Relaxed structures: R-3m RbTbSe2(0001) on P63/mmc MoS2(0001)

4 cells of RbTbSe2(0001) on 7 of MoS2(0001), with [11-20] along [5-4-10]; the film is strained by −0.4% and −0.4% in the plane and +0.2% along its normal. The learned potential PET-MAD placed the film on the substrate, for up to three pairs of terminations. DFT then relaxed up to 6 Å on each side of the interface, with the rest of the substrate held and the rest of the film rigid, and the same atoms of each slab alone.

The interface (28 Mo, 12 Rb, 56 S, 24 Se and 12 Tb atoms), relaxed in r2SCAN+rVV10:
132
Lattice="-1.5874 8.2483 0 -6.3495 -5.4989 0 0 0 61.44" pbc="T T F"
S -6.351 -1.832 6.793
S -3.176 -1.832 6.793
S -4.763 0.918 6.793
S -1.589 0.918 6.793
S -6.351 3.667 6.793
S -3.176 3.667 6.793
S -1.589 6.417 6.793
Mo -6.352 -3.666 8.349
Mo -4.764 -0.916 8.349
Mo -1.59 -0.916 8.349
Mo -6.352 1.833 8.349
Mo -3.177 1.833 8.349
Mo -4.764 4.583 8.349
Mo -1.59 4.583 8.349
S -6.352 -1.831 9.904
S -3.177 -1.831 9.904
S -4.764 0.918 9.904
S -1.589 0.918 9.904
S -6.352 3.668 9.904
S -3.177 3.668 9.904
S -1.589 6.417 9.904
S -6.349 -3.666 12.954
S -4.762 -0.916 12.954
S -1.587 -0.916 12.954
S -6.349 1.833 12.954
S -3.175 1.833 12.954
S -4.762 4.582 12.954
S -1.587 4.582 12.954
Mo -6.349 -1.833 14.51
Mo -3.175 -1.833 14.51
Mo -4.762 0.916 14.51
Mo -1.587 0.916 14.51
Mo -6.349 3.666 14.51
Mo -3.175 3.666 14.51
Mo -1.587 6.415 14.51
S -6.349 -3.666 16.065
S -4.762 -0.916 16.065
S -1.587 -0.916 16.065
S -6.349 1.833 16.065
S -3.175 1.833 16.065
S -4.762 4.582 16.065
S -1.587 4.582 16.065
S -6.349 -1.833 19.155
S -3.175 -1.833 19.155
S -4.762 0.916 19.155
S -1.587 0.916 19.155
S -6.349 3.666 19.155
S -3.175 3.666 19.155
S -1.587 6.415 19.155
Mo -6.349 -3.666 20.711
Mo -4.762 -0.916 20.711
Mo -1.587 -0.916 20.711
Mo -6.349 1.833 20.711
Mo -3.175 1.833 20.711
Mo -4.762 4.582 20.711
Mo -1.587 4.582 20.711
S -6.349 -1.833 22.267
S -3.175 -1.833 22.267
S -4.762 0.916 22.267
S -1.587 0.916 22.267
S -6.349 3.666 22.267
S -3.175 3.666 22.267
S -1.587 6.415 22.267
S -6.354 -3.663 25.331
S -4.76 -0.912 25.336
S -1.587 -0.914 25.331
S -6.349 1.835 25.335
S -3.176 1.833 25.335
S -4.756 4.584 25.332
S -1.588 4.586 25.332
Mo -6.353 -1.829 26.885
Mo -3.168 -1.83 26.886
Mo -4.76 0.92 26.892
Mo -1.591 0.914 26.89
Mo -6.35 3.674 26.882
Mo -3.168 3.664 26.889
Mo -1.593 6.416 26.888
S -6.356 -3.662 28.433
S -4.76 -0.923 28.437
S -1.587 -0.916 28.445
S -6.357 1.846 28.431
S -3.173 1.834 28.447
S -4.752 4.583 28.43
S -1.585 4.586 28.445
Rb -4.697 -3.456 31.477
Rb -5.447 0.654 31.477
Se -3.878 -1.174 33.662
Se -0.718 1.574 33.66
Se -4.675 2.955 33.655
Se -1.503 5.698 33.655
Tb -6.286 -1.637 35.211
Tb -3.074 1.122 35.194
Tb -7.08 2.487 35.208
Tb -3.864 5.245 35.192
Se -4.671 -3.469 36.789
Se -1.516 -0.721 36.795
Se -5.467 0.656 36.79
Se -2.31 3.403 36.797
Rb -3.889 -1.178 39.169
Rb -0.715 1.571 39.169
Rb -4.683 2.946 39.169
Rb -1.508 5.695 39.169
Se -6.271 -1.636 41.558
Se -3.096 1.113 41.558
Se -7.064 2.488 41.558
Se -3.889 5.237 41.558
Tb -4.683 -3.469 43.126
Tb -1.508 -0.72 43.126
Tb -5.477 0.655 43.126
Tb -2.302 3.404 43.126
Se -3.889 -1.178 44.694
Se -0.715 1.571 44.694
Se -4.683 2.946 44.694
Se -1.508 5.695 44.694
Rb -6.271 -1.636 47.084
Rb -3.096 1.113 47.084
Rb -7.064 2.488 47.084
Rb -3.889 5.237 47.084
Se -4.683 -3.469 49.473
Se -1.508 -0.72 49.473
Se -5.477 0.655 49.473
Se -2.302 3.404 49.473
Tb -3.869 -1.176 51.038
Tb -0.733 1.565 51.048
Tb -4.663 2.948 51.038
Tb -1.527 5.689 51.048
Se -6.277 -1.64 52.6
Se -3.08 1.114 52.599
Se -7.071 2.484 52.6
Se -3.874 5.238 52.599
Rb -4.671 -3.471 54.709
Rb -5.464 0.653 54.709

The strained slab of R-3m RbTbSe2(0001) alone (12 Rb, 24 Se and 12 Tb atoms), relaxed in r2SCAN+rVV10:
48
Lattice="-1.5874 8.2483 0 -6.3495 -5.4989 0 0 0 38.4" pbc="T T F"
Rb -4.703 -3.466 7.674
Rb -5.496 0.658 7.674
Se -3.882 -1.168 9.711
Se -0.735 1.577 9.714
Se -4.675 2.956 9.711
Se -1.529 5.702 9.714
Tb -6.3 -1.634 11.29
Tb -3.078 1.124 11.279
Tb -7.094 2.49 11.29
Tb -3.872 5.248 11.279
Se -4.681 -3.462 12.843
Se -5.474 0.662 12.843
Se -1.525 -0.717 12.853
Se -2.318 3.407 12.853
Rb -3.893 -1.172 15.236
Rb -0.718 1.577 15.236
Rb -4.687 2.952 15.236
Rb -1.512 5.702 15.236
Se -6.274 -1.63 17.626
Se -3.099 1.119 17.626
Se -7.068 2.494 17.626
Se -3.893 5.243 17.626
Tb -4.687 -3.463 19.193
Tb -1.512 -0.714 19.193
Tb -5.481 0.661 19.193
Tb -2.306 3.41 19.193
Se -3.893 -1.172 20.761
Se -0.718 1.577 20.761
Se -4.687 2.952 20.761
Se -1.512 5.702 20.761
Rb -6.274 -1.63 23.151
Rb -3.099 1.119 23.151
Rb -7.068 2.494 23.151
Rb -3.893 5.243 23.151
Se -4.687 -3.463 25.541
Se -1.512 -0.714 25.541
Se -5.481 0.661 25.541
Se -2.306 3.41 25.541
Tb -3.873 -1.17 27.105
Tb -0.737 1.571 27.115
Tb -4.667 2.954 27.105
Tb -1.531 5.695 27.115
Se -6.281 -1.633 28.668
Se -3.084 1.12 28.666
Se -7.074 2.491 28.668
Se -3.878 5.244 28.666
Rb -4.674 -3.465 30.777
Rb -5.468 0.659 30.777
